Relaxed structures: Pnma CaSc2O4(100) on P42/nmc ZrO2(101)

2 cells of CaSc2O4(100) on 3 of ZrO2(101), with [010] along [10-1]; the film is strained by +0.7% and −2.8% in the plane and +0.9% along its normal. The learned potential PET-MAD placed the film on the substrate, for up to three pairs of terminations. DFT then relaxed up to 6 Å on each side of the interface, with the rest of the substrate held and the rest of the film rigid, and the same atoms of each slab alone.

The interface (16 Ca, 148 O, 32 Sc and 42 Zr atoms), relaxed in r2SCAN+rVV10:
238
Lattice="0 6.3232 0 -10.7875 0 0 0 0 53.76" pbc="T T F"
O -9.009 5.756 7.178
O -5.413 5.756 7.178
O -1.818 5.756 7.178
O -10.786 2.259 7.394
O -7.19 2.259 7.394
O -3.594 2.259 7.394
Zr -8.994 1.315 8.008
Zr -5.399 1.315 8.008
Zr -1.803 1.315 8.008
Zr -10.769 4.576 8.124
Zr -7.173 4.576 8.124
Zr -3.577 4.576 8.124
O -8.983 3.701 8.696
O -5.387 3.701 8.696
O -1.791 3.701 8.696
O -7.2 0.112 8.955
O -3.604 0.112 8.955
O -0.009 0.112 8.955
O -8.995 1.537 10.092
O -5.399 1.537 10.092
O -1.803 1.537 10.092
O -10.783 4.298 10.36
O -7.187 4.298 10.36
O -3.591 4.298 10.36
Zr -10.786 0.289 11.007
Zr -7.19 0.289 11.007
Zr -3.594 0.289 11.007
Zr -8.988 3.415 10.952
Zr -5.392 3.415 10.952
Zr -1.796 3.415 10.952
O -8.988 5.743 11.579
O -5.393 5.743 11.579
O -1.797 5.743 11.579
O -7.193 2.171 11.858
O -3.597 2.171 11.858
O -0.001 2.171 11.858
O -8.99 3.611 13.042
O -5.394 3.611 13.042
O -1.798 3.611 13.042
O -7.192 0.022 13.337
O -3.596 0.022 13.337
O 0 0.022 13.337
Zr -7.192 2.328 13.929
Zr -3.596 2.328 13.929
Zr 0 2.328 13.929
Zr -8.99 5.489 13.929
Zr -5.394 5.489 13.929
Zr -1.798 5.489 13.929
O -8.99 1.471 14.521
O -5.394 1.471 14.521
O -1.798 1.471 14.521
O -7.192 4.206 14.816
O -3.596 4.206 14.816
O 0 4.206 14.816
O -8.99 5.655 16
O -5.394 5.655 16
O -1.798 5.655 16
O -7.192 2.067 16.294
O -3.596 2.067 16.294
O 0 2.067 16.294
Zr -8.99 1.211 16.887
Zr -5.394 1.211 16.887
Zr -1.798 1.211 16.887
Zr -7.192 4.372 16.887
Zr -3.596 4.372 16.887
Zr 0 4.372 16.887
O -8.99 3.516 17.479
O -5.394 3.516 17.479
O -1.798 3.516 17.479
O -7.192 6.251 17.773
O -3.596 6.251 17.773
O 0 6.251 17.773
O -8.99 1.377 18.957
O -5.394 1.377 18.957
O -1.798 1.377 18.957
O -7.192 4.112 19.252
O -3.596 4.112 19.252
O 0 4.112 19.252
Zr -7.192 0.094 19.844
Zr -3.596 0.094 19.844
Zr 0 0.094 19.844
Zr -8.99 3.256 19.844
Zr -5.394 3.256 19.844
Zr -1.798 3.256 19.844
O -8.99 5.561 20.436
O -5.394 5.561 20.436
O -1.798 5.561 20.436
O -7.192 1.973 20.731
O -3.596 1.973 20.731
O 0 1.973 20.731
O -8.973 3.382 21.912
O -1.812 3.416 21.914
O -5.387 3.496 21.955
O -3.535 6.103 22.191
O 0 6.152 22.227
O -7.261 6.117 22.252
Zr -10.772 2.1 22.741
Zr -7.189 2.139 22.837
Zr -3.702 2.282 22.785
Zr -9.011 5.234 22.847
Zr -1.791 5.249 22.824
Zr -5.37 5.401 22.866
O -5.373 1.203 23.012
O -1.865 1.37 23.415
O -9.051 1.301 23.51
O -10.713 3.857 23.696
O -7.257 4.025 23.78
O -3.572 4.131 23.789
O -1.303 5.579 24.805
O -7.031 1.591 24.898
O -9.114 5.442 24.953
O -5.45 5.492 25.047
O -3.881 1.962 25.107
Zr -1.958 1.09 25.413
O -0.038 1.768 25.549
Zr -8.797 1.078 25.671
Zr -0.009 4.082 25.826
Zr -7.334 4.389 25.82
Zr -3.978 4.093 25.924
Zr -5.416 0.981 26.224
O -1.995 3.306 26.339
O -8.86 3.143 26.369
O -5.767 3.181 26.395
O -3.297 6.122 26.362
O -7.336 6.245 26.741
O -10.667 5.363 27.312
O -4.734 1.034 28.151
O -4.117 4.106 28.161
Ca -2.198 5.435 28.218
Ca -2.526 2.375 28.394
O -1.059 0.878 29.113
O -1.052 3.834 29.229
Sc -10.346 5.538 29.474
O -7.054 2.454 29.622
Sc -5.126 2.501 29.622
O -6.986 5.571 29.612
Sc -5.034 5.637 29.569
Sc -10.414 2.394 29.765
O -9.347 0.777 30.159
O -9.353 4.002 30.212
O -3.091 5.592 30.417
O -3.152 2.397 30.539
Sc -7.425 0.842 30.833
Sc -7.425 4.034 30.875
O -5.33 0.867 30.988
O -5.317 4.05 31.009
Sc -1.957 0.798 31.128
Sc -1.974 4 31.13
O -0.557 5.562 31.446
O -0.542 2.384 31.547
O -8.065 2.407 32.284
O -8.043 5.583 32.288
Ca -9.874 0.804 32.666
Ca -4.597 2.417 32.685
Ca -9.886 3.998 32.663
Ca -4.622 5.586 32.694
O -2.684 0.818 33.064
O -2.686 3.993 33.071
O -5.93 0.831 33.856
O -5.93 3.992 33.856
O -10.757 2.412 34.28
Sc -7.362 2.409 34.282
O -10.757 5.573 34.28
Sc -7.362 5.57 34.282
Sc -2.018 2.406 34.35
Sc -2.018 5.568 34.35
O -8.529 0.827 34.829
O -8.529 3.989 34.829
O -3.868 2.409 35.246
O -3.868 5.57 35.246
Sc -10.378 0.835 35.724
Sc -10.378 3.997 35.724
Sc -5.033 0.826 35.795
O -1.639 0.826 35.795
Sc -5.033 3.988 35.795
O -1.639 3.987 35.795
O -6.466 2.408 36.218
O -6.466 5.57 36.218
O -9.735 2.414 37.022
O -9.735 5.576 37.022
Ca -7.825 0.813 37.384
Ca -2.433 2.398 37.448
Ca -7.825 3.975 37.384
Ca -2.433 5.56 37.448
O -4.343 0.832 37.808
O -4.343 3.993 37.808
O -1.073 0.827 38.612
O -1.073 3.989 38.612
Sc -10.427 2.41 39.035
O -7.034 2.407 39.035
Sc -10.427 5.572 39.035
O -7.034 5.568 39.035
Sc -4.986 2.412 39.107
Sc -4.986 5.574 39.107
O -9.262 0.83 39.585
O -9.262 3.992 39.585
O -3.136 2.408 40.001
O -3.136 5.569 40.001
Sc -7.412 0.82 40.481
O -5.364 0.83 40.55
Sc -1.969 0.829 40.549
Sc -7.412 3.982 40.481
O -5.364 3.991 40.55
Sc -1.969 3.991 40.549
O -0.537 2.411 40.974
O -0.537 5.572 40.974
O -8.05 2.406 41.772
O -8.05 5.567 41.772
Ca -10.031 0.83 42.168
Ca -4.457 2.409 42.164
Ca -10.031 3.991 42.168
Ca -4.457 5.57 42.164
O -2.666 0.828 42.531
O -2.666 3.989 42.531
O -5.941 0.828 43.358
O -5.941 3.99 43.358
Sc -7.395 2.41 43.71
Sc -7.395 5.572 43.71
O -10.717 2.41 43.791
O -10.717 5.572 43.791
Sc -2 2.411 43.991
Sc -2 5.572 43.991
O -8.471 0.829 44.323
O -8.471 3.991 44.323
O -3.972 2.41 44.617
O -3.972 5.571 44.617
Sc -5.023 0.828 45.133
Sc -5.023 3.99 45.133
O -1.626 0.828 45.214
O -1.626 3.99 45.214
Sc -10.449 0.829 45.276
Sc -10.449 3.991 45.276
O -6.391 2.41 45.868
O -6.391 5.571 45.868
O -9.577 2.411 46.447
O -9.577 5.573 46.447
Ca -7.946 0.83 46.595
Ca -7.946 3.992 46.595

The strained slab of Pnma CaSc2O4(100) alone (16 Ca, 64 O and 32 Sc atoms), relaxed in r2SCAN+rVV10:
112
Lattice="0 6.3232 0 -10.7875 0 0 0 0 32" pbc="T T F"
Ca -2.547 2.401 6.825
Ca -2.547 5.563 6.825
O -4.176 0.821 6.969
O -4.176 3.982 6.969
O -0.996 0.82 7.544
O -0.997 3.982 7.545
Sc -5.044 2.402 8.144
Sc -5.044 5.563 8.144
O -7.008 2.401 8.192
O -7.008 5.563 8.192
Sc -10.422 2.4 8.281
Sc -10.422 5.562 8.281
O -9.361 0.82 8.786
O -9.361 3.981 8.785
O -3.071 2.401 9.081
O -3.071 5.563 9.081
Sc -7.392 0.821 9.425
Sc -7.392 3.983 9.425
O -5.317 0.821 9.625
O -5.317 3.982 9.625
Sc -2.002 0.82 9.712
Sc -2.002 3.982 9.711
O -0.547 2.4 10.054
O -0.548 5.562 10.054
O -8.057 2.4 10.874
O -8.057 5.562 10.874
Ca -9.855 0.819 11.255
Ca -4.631 2.402 11.259
Ca -9.855 3.981 11.255
Ca -4.63 5.563 11.259
O -2.662 0.818 11.639
O -2.662 3.979 11.639
O -5.931 0.822 12.443
O -5.931 3.983 12.443
O -10.758 2.402 12.866
Sc -7.363 2.4 12.868
Sc -2.019 2.397 12.937
O -10.758 5.564 12.866
Sc -7.363 5.561 12.868
Sc -2.019 5.558 12.937
O -8.53 0.818 13.415
O -8.53 3.979 13.415
O -3.869 2.4 13.832
O -3.869 5.561 13.832
Sc -10.379 0.826 14.31
Sc -10.379 3.987 14.31
Sc -5.034 0.817 14.381
O -1.64 0.817 14.381
Sc -5.034 3.979 14.381
O -1.64 3.978 14.381
O -6.467 2.399 14.804
O -6.467 5.56 14.804
O -9.736 2.405 15.608
O -9.736 5.566 15.608
Ca -7.826 0.804 15.97
Ca -2.434 2.389 16.034
Ca -7.826 3.966 15.97
Ca -2.434 5.551 16.034
O -4.344 0.823 16.394
O -4.344 3.984 16.394
O -1.074 0.818 17.198
O -1.074 3.98 17.198
Sc -10.428 2.401 17.622
O -7.035 2.398 17.622
Sc -10.428 5.562 17.622
O -7.035 5.559 17.622
Sc -4.987 2.403 17.694
Sc -4.987 5.565 17.694
O -9.264 0.821 18.171
O -9.264 3.982 18.171
O -3.137 2.399 18.587
O -3.137 5.56 18.587
Sc -7.413 0.811 19.067
O -5.365 0.821 19.136
Sc -1.97 0.82 19.135
Sc -7.413 3.973 19.067
O -5.365 3.982 19.136
Sc -1.97 3.982 19.135
O -0.538 2.402 19.56
O -0.538 5.563 19.56
O -8.051 2.397 20.358
O -8.051 5.558 20.358
Ca -10.032 0.821 20.754
Ca -4.458 2.4 20.75
Ca -10.032 3.982 20.754
Ca -4.458 5.561 20.75
O -2.667 0.819 21.117
O -2.667 3.98 21.117
O -5.942 0.819 21.944
O -5.942 3.981 21.944
Sc -7.396 2.401 22.296
Sc -7.396 5.563 22.296
O -10.718 2.401 22.377
O -10.718 5.562 22.377
Sc -2.001 2.402 22.577
Sc -2.001 5.563 22.577
O -8.472 0.82 22.909
O -8.472 3.982 22.909
O -3.973 2.4 23.203
O -3.973 5.562 23.203
Sc -5.024 0.819 23.719
Sc -5.024 3.981 23.719
O -1.627 0.819 23.801
O -1.627 3.981 23.801
Sc -10.45 0.82 23.862
Sc -10.45 3.982 23.862
O -6.392 2.4 24.454
O -6.392 5.562 24.454
O -9.578 2.402 25.034
O -9.578 5.564 25.034
Ca -7.947 0.821 25.181
Ca -7.947 3.982 25.181
